Relaxed surfaces of Mo5B5In (Cmmm)

Miller indices refer to the conventional cell with roughly a = 3.1 Å, b = 52.8 Å, c = 3.1 Å. A slab's termination, or an adsorbate's site, needn't be the most stable one. Unless it was free, the lattice is the bulk crystal's, which may come from another functional.

A (010) slab (10 B, 2 In and 10 Mo atoms), relaxed in r2SCAN:
22
Lattice="3.0761 0 0 0 3.1405 0 0 0 38.1232" pbc="T T F"
In 0 0 7.234
Mo 1.538 1.57 9.378
B 0 0 10.058
B 1.538 0 11.047
Mo 0 1.57 11.809
Mo 1.538 0 13.569
B 0 1.57 14.309
B 1.538 1.57 15.32
Mo 0 0 16.033
Mo 1.538 1.57 17.835
B 0 0 18.55
B 1.538 0 19.573
Mo 0 1.57 20.288
Mo 1.538 0 22.09
B 0 1.57 22.803
B 1.538 1.57 23.814
Mo 0 0 24.554
Mo 1.538 1.57 26.314
B 0 0 27.076
B 1.538 0 28.065
Mo 0 1.57 28.746
In 1.538 0 30.889

A (010) slab with O added as an adsorbate (40 B, 8 In, 40 Mo and 1 O atoms), relaxed in r2SCAN with the first 76 atoms held:
89
Lattice="0 6.2809 0 -6.1522 -3.1405 0 0 0 38.1232" pbc="T T F"
In -3.076 0 5.984
In 0 0 5.984
In -3.076 3.14 5.984
In 0 3.14 5.984
Mo -4.614 -1.57 8.128
Mo -4.614 1.57 8.128
Mo -1.538 1.57 8.128
Mo -1.538 4.711 8.128
B -3.076 0 8.808
B 0 0 8.808
B -3.076 3.14 8.808
B 0 3.14 8.808
B -4.614 0 9.797
B -1.538 0 9.797
B -4.614 3.14 9.797
B -1.538 3.14 9.797
Mo -3.076 -1.57 10.559
Mo -3.076 1.57 10.559
Mo 0 1.57 10.559
Mo 0 4.711 10.559
Mo -4.614 0 12.319
Mo -1.538 0 12.319
Mo -4.614 3.14 12.319
Mo -1.538 3.14 12.319
B -3.076 -1.57 13.059
B -3.076 1.57 13.059
B 0 1.57 13.059
B 0 4.711 13.059
B -4.614 -1.57 14.07
B -4.614 1.57 14.07
B -1.538 1.57 14.07
B -1.538 4.711 14.07
Mo -3.076 0 14.783
Mo 0 0 14.783
Mo -3.076 3.14 14.783
Mo 0 3.14 14.783
Mo -4.614 -1.57 16.585
Mo -4.614 1.57 16.585
Mo -1.538 1.57 16.585
Mo -1.538 4.711 16.585
B -3.076 0 17.3
B 0 0 17.3
B -3.076 3.14 17.3
B 0 3.14 17.3
B -4.614 0 18.323
B -1.538 0 18.323
B -4.614 3.14 18.323
B -1.538 3.14 18.323
Mo -3.076 -1.57 19.038
Mo -3.076 1.57 19.038
Mo 0 1.57 19.038
Mo 0 4.711 19.038
Mo -4.614 0 20.84
Mo -1.538 0 20.84
Mo -4.614 3.14 20.84
Mo -1.538 3.14 20.84
B -3.076 -1.57 21.553
B -3.076 1.57 21.553
B 0 1.57 21.553
B 0 4.711 21.553
B -4.614 -1.57 22.564
B -4.614 1.57 22.564
B -1.538 1.57 22.564
B -1.538 4.711 22.564
Mo -3.076 0 23.304
Mo 0 0 23.304
Mo -3.076 3.14 23.304
Mo 0 3.14 23.304
Mo -4.614 -1.57 25.064
Mo -4.614 1.57 25.064
Mo -1.538 1.57 25.064
Mo -1.538 4.711 25.064
B -3.076 0 25.826
B 0 0 25.826
B -3.076 3.14 25.826
B 0 3.14 25.826
B -4.624 0 26.788
B -1.528 0 26.788
B -4.62 3.14 26.813
B -1.532 3.14 26.813
Mo -3.076 -1.562 27.48
Mo -3.076 1.562 27.481
Mo 0 1.57 27.542
Mo 0 4.71 27.542
In -4.618 -0.001 29.615
In -1.532 -0.002 29.611
In -4.569 3.14 29.567
In -1.582 3.139 29.568
O -3.074 -0.007 30.955

A (010) slab with O added as an adsorbate (40 B, 8 In, 40 Mo and 1 O atoms), relaxed in r2SCAN with the first 76 atoms held:
89
Lattice="0 6.2809 0 -6.1522 -3.1405 0 0 0 38.1232" pbc="T T F"
In -3.076 0 5.984
In 0 0 5.984
In -3.076 3.14 5.984
In 0 3.14 5.984
Mo -4.614 -1.57 8.128
Mo -4.614 1.57 8.128
Mo -1.538 1.57 8.128
Mo -1.538 4.711 8.128
B -3.076 0 8.808
B 0 0 8.808
B -3.076 3.14 8.808
B 0 3.14 8.808
B -4.614 0 9.797
B -1.538 0 9.797
B -4.614 3.14 9.797
B -1.538 3.14 9.797
Mo -3.076 -1.57 10.559
Mo -3.076 1.57 10.559
Mo 0 1.57 10.559
Mo 0 4.711 10.559
Mo -4.614 0 12.319
Mo -1.538 0 12.319
Mo -4.614 3.14 12.319
Mo -1.538 3.14 12.319
B -3.076 -1.57 13.059
B -3.076 1.57 13.059
B 0 1.57 13.059
B 0 4.711 13.059
B -4.614 -1.57 14.07
B -4.614 1.57 14.07
B -1.538 1.57 14.07
B -1.538 4.711 14.07
Mo -3.076 0 14.783
Mo 0 0 14.783
Mo -3.076 3.14 14.783
Mo 0 3.14 14.783
Mo -4.614 -1.57 16.585
Mo -4.614 1.57 16.585
Mo -1.538 1.57 16.585
Mo -1.538 4.711 16.585
B -3.076 0 17.3
B 0 0 17.3
B -3.076 3.14 17.3
B 0 3.14 17.3
B -4.614 0 18.323
B -1.538 0 18.323
B -4.614 3.14 18.323
B -1.538 3.14 18.323
Mo -3.076 -1.57 19.038
Mo -3.076 1.57 19.038
Mo 0 1.57 19.038
Mo 0 4.711 19.038
Mo -4.614 0 20.84
Mo -1.538 0 20.84
Mo -4.614 3.14 20.84
Mo -1.538 3.14 20.84
B -3.076 -1.57 21.553
B -3.076 1.57 21.553
B 0 1.57 21.553
B 0 4.711 21.553
B -4.614 -1.57 22.564
B -4.614 1.57 22.564
B -1.538 1.57 22.564
B -1.538 4.711 22.564
Mo -3.076 0 23.304
Mo 0 0 23.304
Mo -3.076 3.14 23.304
Mo 0 3.14 23.304
Mo -4.614 -1.57 25.064
Mo -4.614 1.57 25.064
Mo -1.538 1.57 25.064
Mo -1.538 4.711 25.064
B -3.076 0 25.826
B 0 0 25.826
B -3.076 3.14 25.826
B 0 3.14 25.826
B -4.614 -0.004 26.817
B -1.538 -0.004 26.817
B -4.612 3.143 26.802
B -1.541 3.143 26.802
Mo -6.148 -1.56 27.49
Mo -3.076 1.557 27.495
Mo -3.076 4.696 27.52
Mo -0.005 4.721 27.49
In -4.768 2.992 29.538
In -1.384 2.992 29.538
In -4.574 -0.006 29.714
In -1.578 -0.006 29.714
O -3.076 4.219 29.924

A (010) slab (40 B, 8 In and 40 Mo atoms), relaxed in HSE06+D4 with the first 76 atoms held:
88
Lattice="0 6.2809 0 -6.1522 -3.1405 0 0 0 38.1232" pbc="T T F"
In -3.076 0 5.984
In 0 0 5.984
In -3.076 3.14 5.984
In 0 3.14 5.984
Mo -4.614 -1.57 8.128
Mo -4.614 1.57 8.128
Mo -1.538 1.57 8.128
Mo -1.538 4.711 8.128
B -3.076 0 8.808
B 0 0 8.808
B -3.076 3.14 8.808
B 0 3.14 8.808
B -4.614 0 9.797
B -1.538 0 9.797
B -4.614 3.14 9.797
B -1.538 3.14 9.797
Mo -3.076 -1.57 10.559
Mo -3.076 1.57 10.559
Mo 0 1.57 10.559
Mo 0 4.711 10.559
Mo -4.614 0 12.319
Mo -1.538 0 12.319
Mo -4.614 3.14 12.319
Mo -1.538 3.14 12.319
B -3.076 -1.57 13.059
B -3.076 1.57 13.059
B 0 1.57 13.059
B 0 4.711 13.059
B -4.614 -1.57 14.07
B -4.614 1.57 14.07
B -1.538 1.57 14.07
B -1.538 4.711 14.07
Mo -3.076 0 14.783
Mo 0 0 14.783
Mo -3.076 3.14 14.783
Mo 0 3.14 14.783
Mo -4.614 -1.57 16.585
Mo -4.614 1.57 16.585
Mo -1.538 1.57 16.585
Mo -1.538 4.711 16.585
B -3.076 0 17.3
B 0 0 17.3
B -3.076 3.14 17.3
B 0 3.14 17.3
B -4.614 0 18.323
B -1.538 0 18.323
B -4.614 3.14 18.323
B -1.538 3.14 18.323
Mo -3.076 -1.57 19.038
Mo -3.076 1.57 19.038
Mo 0 1.57 19.038
Mo 0 4.711 19.038
Mo -4.614 0 20.84
Mo -1.538 0 20.84
Mo -4.614 3.14 20.84
Mo -1.538 3.14 20.84
B -3.076 -1.57 21.553
B -3.076 1.57 21.553
B 0 1.57 21.553
B 0 4.711 21.553
B -4.614 -1.57 22.564
B -4.614 1.57 22.564
B -1.538 1.57 22.564
B -1.538 4.711 22.564
Mo -3.076 0 23.304
Mo 0 0 23.304
Mo -3.076 3.14 23.304
Mo 0 3.14 23.304
Mo -4.614 -1.57 25.064
Mo -4.614 1.57 25.064
Mo -1.538 1.57 25.064
Mo -1.538 4.711 25.064
B -3.076 0 25.826
B 0 0 25.826
B -3.076 3.14 25.826
B 0 3.14 25.826
B -4.614 0 26.785
B -1.538 0 26.785
B -4.614 3.14 26.785
B -1.538 3.14 26.785
Mo -3.076 -1.57 27.455
Mo -3.076 1.57 27.455
Mo 0 1.57 27.455
Mo 0 4.711 27.455
In -4.614 0 29.536
In -1.538 0 29.536
In -4.614 3.14 29.536
In -1.538 3.14 29.536

A (010) slab with O added as an adsorbate (40 B, 8 In, 40 Mo and 1 O atoms), relaxed in HSE06+D4 with the first 76 atoms held:
89
Lattice="0 6.2809 0 -6.1522 -3.1405 0 0 0 38.1232" pbc="T T F"
In -3.076 0 5.984
In 0 0 5.984
In -3.076 3.14 5.984
In 0 3.14 5.984
Mo -4.614 -1.57 8.128
Mo -4.614 1.57 8.128
Mo -1.538 1.57 8.128
Mo -1.538 4.711 8.128
B -3.076 0 8.808
B 0 0 8.808
B -3.076 3.14 8.808
B 0 3.14 8.808
B -4.614 0 9.797
B -1.538 0 9.797
B -4.614 3.14 9.797
B -1.538 3.14 9.797
Mo -3.076 -1.57 10.559
Mo -3.076 1.57 10.559
Mo 0 1.57 10.559
Mo 0 4.711 10.559
Mo -4.614 0 12.319
Mo -1.538 0 12.319
Mo -4.614 3.14 12.319
Mo -1.538 3.14 12.319
B -3.076 -1.57 13.059
B -3.076 1.57 13.059
B 0 1.57 13.059
B 0 4.711 13.059
B -4.614 -1.57 14.07
B -4.614 1.57 14.07
B -1.538 1.57 14.07
B -1.538 4.711 14.07
Mo -3.076 0 14.783
Mo 0 0 14.783
Mo -3.076 3.14 14.783
Mo 0 3.14 14.783
Mo -4.614 -1.57 16.585
Mo -4.614 1.57 16.585
Mo -1.538 1.57 16.585
Mo -1.538 4.711 16.585
B -3.076 0 17.3
B 0 0 17.3
B -3.076 3.14 17.3
B 0 3.14 17.3
B -4.614 0 18.323
B -1.538 0 18.323
B -4.614 3.14 18.323
B -1.538 3.14 18.323
Mo -3.076 -1.57 19.038
Mo -3.076 1.57 19.038
Mo 0 1.57 19.038
Mo 0 4.711 19.038
Mo -4.614 0 20.84
Mo -1.538 0 20.84
Mo -4.614 3.14 20.84
Mo -1.538 3.14 20.84
B -3.076 -1.57 21.553
B -3.076 1.57 21.553
B 0 1.57 21.553
B 0 4.711 21.553
B -4.614 -1.57 22.564
B -4.614 1.57 22.564
B -1.538 1.57 22.564
B -1.538 4.711 22.564
Mo -3.076 0 23.304
Mo 0 0 23.304
Mo -3.076 3.14 23.304
Mo 0 3.14 23.304
Mo -4.614 -1.57 25.064
Mo -4.614 1.57 25.064
Mo -1.538 1.57 25.064
Mo -1.538 4.711 25.064
B -3.076 0 25.826
B 0 0 25.826
B -3.076 3.14 25.826
B 0 3.14 25.826
B -4.623 0 26.765
B -1.529 0 26.765
B -4.619 3.14 26.783
B -1.533 3.14 26.784
Mo -3.076 -1.563 27.437
Mo -3.076 1.562 27.437
Mo 0 1.57 27.496
Mo 0 4.71 27.496
In -4.572 3.146 29.446
In -1.58 3.146 29.446
In -4.608 0.01 29.525
In -1.544 0.011 29.525
O -3.076 -0.006 30.865
